Relaxed structures: Fm-3m PbS(100) on Amm2 BaTiO3(010)

4 cells of PbS(100) on 3 of BaTiO3(010), with [001] along [001]; the film is strained by +0.2% and −4.4% in the plane and +0.8% along its normal. The learned potential PET-MAD placed the film on the substrate, for up to three pairs of terminations. DFT then relaxed up to 6 Å on each side of the interface, with the rest of the substrate held and the rest of the film rigid, and the same atoms of each slab alone.

The interface (21 Ba, 63 O, 32 Pb, 32 S and 21 Ti atoms), relaxed in r2SCAN+rVV10:
169
Lattice="0 5.6833 0 -11.9147 0 0 0 0 56" pbc="T T F"
O -9.931 1.417 6.675
O -5.96 1.417 6.675
O -1.988 1.417 6.675
Ba -11.912 0.006 7.735
Ba -7.94 0.006 7.735
Ba -3.968 0.006 7.735
O -7.948 3.015 7.833
O -3.977 3.015 7.833
O -0.005 3.015 7.833
Ti -9.919 2.628 7.918
Ti -5.948 2.628 7.918
Ti -1.976 2.628 7.918
O -9.932 4.432 9.219
O -5.961 4.432 9.219
O -1.989 4.432 9.219
O -9.928 1.513 9.338
O -5.957 1.513 9.338
O -1.985 1.513 9.338
O -7.946 0.065 10.668
O -3.975 0.065 10.668
O -0.003 0.065 10.668
Ba -11.912 2.854 10.718
Ba -7.94 2.854 10.718
Ba -3.969 2.854 10.718
Ti -9.923 5.599 10.664
Ti -5.951 5.599 10.664
Ti -1.98 5.599 10.664
O -9.929 1.513 12.128
O -5.957 1.513 12.128
O -1.986 1.513 12.128
O -9.929 4.354 12.082
O -5.957 4.354 12.082
O -1.986 4.354 12.082
Ba -7.943 0.007 13.522
Ba -3.972 0.007 13.522
Ba 0 0.007 13.522
Ti -9.929 2.783 13.522
Ti -5.957 2.783 13.522
Ti -1.986 2.783 13.522
O -7.943 2.919 13.522
O -3.972 2.919 13.522
O 0 2.919 13.522
O -9.929 1.513 14.916
O -5.957 1.513 14.916
O -1.986 1.513 14.916
O -9.929 4.354 14.962
O -5.957 4.354 14.962
O -1.986 4.354 14.962
O -7.943 0.078 16.356
O -3.972 0.078 16.356
O 0 0.078 16.356
Ba -7.943 2.849 16.356
Ba -3.972 2.849 16.356
Ba 0 2.849 16.356
Ti -9.929 5.625 16.356
Ti -5.957 5.625 16.356
Ti -1.986 5.625 16.356
O -9.929 1.513 17.796
O -5.957 1.513 17.796
O -1.986 1.513 17.796
O -9.929 4.354 17.75
O -5.957 4.354 17.75
O -1.986 4.354 17.75
Ba -7.943 0.007 19.19
Ba -3.972 0.007 19.19
Ba 0 0.007 19.19
Ti -9.929 2.783 19.19
Ti -5.957 2.783 19.19
Ti -1.986 2.783 19.19
O -7.943 2.919 19.19
O -3.972 2.919 19.19
O 0 2.919 19.19
O -9.922 1.511 20.571
O -5.955 1.544 20.573
O -1.98 1.519 20.562
O -9.91 4.342 20.65
O -5.954 4.374 20.696
O -1.989 4.351 20.659
Ba -0.024 2.876 21.95
O -11.867 0.063 22.038
O -3.952 0.105 22.041
Ba -7.908 2.874 22.009
Ba -4.01 2.877 22.029
Ti -9.959 5.626 22.01
Ti -2.073 5.624 22.047
O -7.918 0.104 22.056
Ti -6.008 5.641 22.112
O -1.953 1.533 23.34
O -9.943 1.508 23.366
O -5.941 1.581 23.434
O -9.886 4.45 23.499
O -5.945 4.47 23.549
O -2.019 4.467 23.507
Ti -9.95 2.747 24.654
Ti -1.961 2.685 24.731
O -0.006 3.096 24.702
O -7.96 2.986 24.818
Ba -11.898 0.058 24.85
Ti -5.974 2.725 24.908
O -3.928 2.968 24.89
Ba -7.979 0.026 25.081
Ba -3.974 0.02 25.116
O -1.838 1.512 26.03
O -5.998 1.373 26.076
O -10.049 1.714 26.089
S -5.995 4.047 27.301
Pb -9.361 2.928 28.088
Pb -3.257 3.176 28.254
Pb -0.394 0.537 28.422
Pb -6.161 0.802 28.388
S -0.212 3.298 28.446
S -8.951 0.298 28.501
S -3.147 0.294 28.512
S -3.353 3.149 31.135
S -0.259 0.39 31.224
Pb -9.164 0.307 31.284
Pb -3.254 0.321 31.331
S -9.23 3.154 31.313
Pb -0.228 3.222 31.287
Pb -6.28 3.182 31.439
S -6.199 0.273 31.478
S -9.213 0.324 34.335
Pb -6.235 0.324 34.335
S -3.256 0.324 34.335
Pb -0.277 0.324 34.335
Pb -9.213 3.166 34.335
S -6.235 3.166 34.335
Pb -3.256 3.166 34.335
S -0.277 3.166 34.335
Pb -9.213 0.324 37.33
S -6.235 0.324 37.33
Pb -3.256 0.324 37.33
S -0.277 0.324 37.33
S -9.213 3.166 37.33
Pb -6.235 3.166 37.33
S -3.256 3.166 37.33
Pb -0.277 3.166 37.33
S -9.213 0.324 40.326
Pb -6.235 0.324 40.326
S -3.256 0.324 40.326
Pb -0.277 0.324 40.326
Pb -9.213 3.166 40.326
S -6.235 3.166 40.326
Pb -3.256 3.166 40.326
S -0.277 3.166 40.326
Pb -9.213 0.324 43.322
S -6.235 0.324 43.322
Pb -3.256 0.324 43.322
S -0.277 0.324 43.322
S -9.213 3.166 43.322
Pb -6.235 3.166 43.322
S -3.256 3.166 43.322
Pb -0.277 3.166 43.322
Pb -6.23 0.323 46.426
Pb -0.273 0.323 46.426
Pb -9.209 3.165 46.426
Pb -3.252 3.165 46.426
S -9.207 0.322 46.494
S -3.249 0.322 46.494
S -6.228 3.163 46.494
S -0.271 3.163 46.494
S -6.226 0.321 49.216
S -0.269 0.321 49.216
S -9.205 3.163 49.216
S -3.248 3.163 49.216
Pb -9.219 0.318 49.303
Pb -3.262 0.318 49.303
Pb -6.24 3.159 49.303
Pb -0.283 3.159 49.303

The strained slab of Fm-3m PbS(100) alone (32 Pb and 32 S atoms), relaxed in r2SCAN+rVV10:
64
Lattice="0 5.6833 0 -11.9147 0 0 0 0 34.56" pbc="T T F"
Pb -6.256 0.347 6.804
Pb -0.298 0.35 6.808
Pb -9.237 3.192 6.806
Pb -3.277 3.191 6.804
S -9.204 0.354 6.891
S -3.245 0.352 6.889
S -6.222 3.193 6.887
S -0.265 3.195 6.893
S -6.232 0.351 9.612
S -0.278 0.354 9.613
S -9.211 3.195 9.613
S -3.253 3.194 9.613
Pb -9.216 0.355 9.679
Pb -3.257 0.353 9.678
Pb -6.235 3.193 9.68
Pb -0.278 3.197 9.679
S -9.22 0.355 12.787
Pb -6.241 0.355 12.787
S -3.262 0.355 12.787
Pb -0.284 0.355 12.787
Pb -9.22 3.197 12.787
S -6.241 3.197 12.787
Pb -3.262 3.197 12.787
S -0.284 3.197 12.787
Pb -9.22 0.355 15.783
S -6.241 0.355 15.783
Pb -3.262 0.355 15.783
S -0.284 0.355 15.783
S -9.22 3.197 15.783
Pb -6.241 3.197 15.783
S -3.262 3.197 15.783
Pb -0.284 3.197 15.783
S -9.22 0.355 18.779
Pb -6.241 0.355 18.779
S -3.262 0.355 18.779
Pb -0.284 0.355 18.779
Pb -9.22 3.197 18.779
S -6.241 3.197 18.779
Pb -3.262 3.197 18.779
S -0.284 3.197 18.779
Pb -9.22 0.355 21.774
S -6.241 0.355 21.774
Pb -3.262 0.355 21.774
S -0.284 0.355 21.774
S -9.22 3.197 21.774
Pb -6.241 3.197 21.774
S -3.262 3.197 21.774
Pb -0.284 3.197 21.774
S -9.213 0.353 24.947
Pb -6.237 0.354 24.878
S -3.256 0.353 24.947
Pb -0.279 0.354 24.878
Pb -9.216 3.196 24.878
S -6.234 3.194 24.947
Pb -3.258 3.196 24.878
S -0.277 3.194 24.947
S -6.233 0.352 27.669
S -0.275 0.352 27.669
S -9.211 3.194 27.669
S -3.254 3.194 27.669
Pb -9.226 0.349 27.756
Pb -3.268 0.349 27.756
Pb -6.247 3.19 27.756
Pb -0.289 3.19 27.756
